Relaxed surfaces of ScNiB3 (R-3m)

Miller indices refer to the conventional cell with roughly a = 3.1 Å, c = 33.9 Å. A slab's termination, or an adsorbate's site, needn't be the most stable one. Unless it was free, the lattice is the bulk crystal's, which may come from another functional.

A (0001) slab (6 B, 2 Ni and 2 Sc atoms), relaxed in RPBE:
10
Lattice="3.1396 0 0 -1.5698 2.719 0 0 0 24.3676" pbc="T T F"
Ni 0 0 7.518
B 1.57 0.906 8.591
B 0 1.813 8.591
Sc 0 0 10.41
B 1.57 0.906 12.184
B 0 1.813 12.184
Sc 0 0 13.958
B 1.57 0.906 15.776
B 0 1.813 15.776
Ni 0 0 16.85

A (0001) slab with H added as an adsorbate (18 B, 1 H, 6 Ni and 6 Sc atoms), relaxed in RPBE with the first 18 atoms held:
31
Lattice="0 5.438 0 -4.7094 2.719 0 0 0 24.3676" pbc="T T F"
Ni 0 0 6.268
Ni -1.57 2.719 6.268
Ni -3.14 5.438 6.268
B -1.57 0.906 7.341
B -3.14 1.813 7.341
B 0 1.813 7.341
B -3.14 3.625 7.341
B 0 3.625 7.341
B -1.57 4.532 7.341
Sc 0 0 9.16
Sc -1.57 2.719 9.16
Sc -3.14 5.438 9.16
B -1.57 0.906 10.934
B -3.14 1.813 10.934
B 0 1.813 10.934
B -3.14 3.625 10.934
B 0 3.625 10.934
B -1.57 4.532 10.934
Sc -4.706 2.719 12.725
Sc -1.573 2.719 12.725
Sc -3.14 5.438 12.71
B -1.536 0.892 14.549
B -0.033 1.827 14.549
B -0.033 3.611 14.549
B -3.14 3.671 14.451
B -1.536 4.546 14.549
B -3.14 7.205 14.451
Ni -3.14 5.438 15.605
Ni -4.51 2.719 15.69
Ni -1.769 2.719 15.69
H -3.14 2.719 16.712

A (0001) slab with H added as an adsorbate (18 B, 1 H, 6 Ni and 6 Sc atoms), relaxed in RPBE with the first 18 atoms held:
31
Lattice="0 5.438 0 -4.7094 2.719 0 0 0 24.3676" pbc="T T F"
Ni 0 0 6.268
Ni -1.57 2.719 6.268
Ni -3.14 5.438 6.268
B -1.57 0.906 7.341
B -3.14 1.813 7.341
B 0 1.813 7.341
B -3.14 3.625 7.341
B 0 3.625 7.341
B -1.57 4.532 7.341
Sc 0 0 9.16
Sc -1.57 2.719 9.16
Sc -3.14 5.438 9.16
B -1.57 0.906 10.934
B -3.14 1.813 10.934
B 0 1.813 10.934
B -3.14 3.625 10.934
B 0 3.625 10.934
B -1.57 4.532 10.934
Sc -0.001 0.001 12.721
Sc -1.57 2.717 12.721
Sc -3.138 5.439 12.721
B -1.57 0.906 14.385
B -3.197 1.846 14.519
B -1.57 4.465 14.519
B -4.652 4.565 14.519
B -3.14 3.625 14.563
B 0 3.625 14.563
Ni -0.162 0.094 15.665
Ni -1.57 2.531 15.665
Ni -2.977 5.532 15.665
H -1.57 0.906 16.585

A (0001) slab with H added as an adsorbate (18 B, 1 H, 6 Ni and 6 Sc atoms), relaxed in RPBE with the first 18 atoms held:
31
Lattice="0 5.438 0 -4.7094 2.719 0 0 0 24.3676" pbc="T T F"
Ni 0 0 6.268
Ni -1.57 2.719 6.268
Ni -3.14 5.438 6.268
B -1.57 0.906 7.341
B -3.14 1.813 7.341
B 0 1.813 7.341
B -3.14 3.625 7.341
B 0 3.625 7.341
B -1.57 4.532 7.341
Sc 0 0 9.16
Sc -1.57 2.719 9.16
Sc -3.14 5.438 9.16
B -1.57 0.906 10.934
B -3.14 1.813 10.934
B 0 1.813 10.934
B -3.14 3.625 10.934
B 0 3.625 10.934
B -1.57 4.532 10.934
Sc 0 0 12.735
Sc -1.57 2.719 12.716
Sc -3.14 5.438 12.716
B -1.566 0.904 14.524
B -3.143 1.815 14.524
B 0 1.808 14.524
B -3.143 3.623 14.524
B 0 3.63 14.524
B -1.566 4.534 14.524
Ni -1.57 2.719 15.615
Ni -3.14 5.438 15.615
Ni 0 0 15.724
H 0 0 17.242

A (0001) slab with OH added as an adsorbate (18 B, 1 H, 6 Ni, 1 O and 6 Sc atoms), relaxed in RPBE with the first 18 atoms held:
32
Lattice="0 5.438 0 -4.7094 2.719 0 0 0 24.3676" pbc="T T F"
Ni 0 0 6.268
Ni -1.57 2.719 6.268
Ni -3.14 5.438 6.268
B -1.57 0.906 7.341
B -3.14 1.813 7.341
B 0 1.813 7.341
B -3.14 3.625 7.341
B 0 3.625 7.341
B -1.57 4.532 7.341
Sc 0 0 9.16
Sc -1.57 2.719 9.16
Sc -3.14 5.438 9.16
B -1.57 0.906 10.934
B -3.14 1.813 10.934
B 0 1.813 10.934
B -3.14 3.625 10.934
B 0 3.625 10.934
B -1.57 4.532 10.934
Sc -4.707 2.72 12.727
Sc -1.57 2.717 12.708
Sc -3.142 5.439 12.727
B -1.57 0.918 14.458
B -3.16 3.624 14.549
B -4.677 4.545 14.55
B -1.57 4.515 14.454
B -4.689 6.343 14.549
B -3.172 7.264 14.55
Ni -1.57 2.703 15.555
Ni -3.03 5.455 15.702
Ni -0.11 5.455 15.702
O -1.57 5.311 17.188
H -1.57 6.082 17.778

A (0001) slab with OH added as an adsorbate (18 B, 1 H, 6 Ni, 1 O and 6 Sc atoms), relaxed in RPBE with the first 18 atoms held:
32
Lattice="0 5.438 0 -4.7094 2.719 0 0 0 24.3676" pbc="T T F"
Ni 0 0 6.268
Ni -1.57 2.719 6.268
Ni -3.14 5.438 6.268
B -1.57 0.906 7.341
B -3.14 1.813 7.341
B 0 1.813 7.341
B -3.14 3.625 7.341
B 0 3.625 7.341
B -1.57 4.532 7.341
Sc 0 0 9.16
Sc -1.57 2.719 9.16
Sc -3.14 5.438 9.16
B -1.57 0.906 10.934
B -3.14 1.813 10.934
B 0 1.813 10.934
B -3.14 3.625 10.934
B 0 3.625 10.934
B -1.57 4.532 10.934
Sc 0 0.005 12.724
Sc -1.574 2.717 12.724
Sc -3.135 5.435 12.724
B 0 3.626 14.4
B -3.118 1.825 14.525
B 0 1.788 14.525
B -1.592 4.544 14.525
B -1.57 0.906 14.567
B -3.14 3.625 14.567
Ni -1.516 2.75 15.663
Ni 0 5.376 15.663
Ni -3.194 5.469 15.663
O 0 3.623 17.02
H 0 3.62 17.991

A (0001) slab with OH added as an adsorbate (18 B, 1 H, 6 Ni, 1 O and 6 Sc atoms), relaxed in RPBE with the first 18 atoms held:
32
Lattice="0 5.438 0 -4.7094 2.719 0 0 0 24.3676" pbc="T T F"
Ni 0 0 6.268
Ni -1.57 2.719 6.268
Ni -3.14 5.438 6.268
B -1.57 0.906 7.341
B -3.14 1.813 7.341
B 0 1.813 7.341
B -3.14 3.625 7.341
B 0 3.625 7.341
B -1.57 4.532 7.341
Sc 0 0 9.16
Sc -1.57 2.719 9.16
Sc -3.14 5.438 9.16
B -1.57 0.906 10.934
B -3.14 1.813 10.934
B 0 1.813 10.934
B -3.14 3.625 10.934
B 0 3.625 10.934
B -1.57 4.532 10.934
Sc -0.001 0 12.745
Sc -1.568 2.719 12.711
Sc -3.14 5.438 12.712
B -3.142 1.823 14.521
B -3.142 3.615 14.521
B -4.706 4.511 14.526
B -1.572 4.535 14.518
B -1.572 6.341 14.518
B -4.706 6.365 14.526
Ni -1.55 2.719 15.571
Ni -3.146 5.438 15.57
Ni -0.034 5.438 15.767
O -4.506 2.719 17.619
H -0.629 5.438 18.121
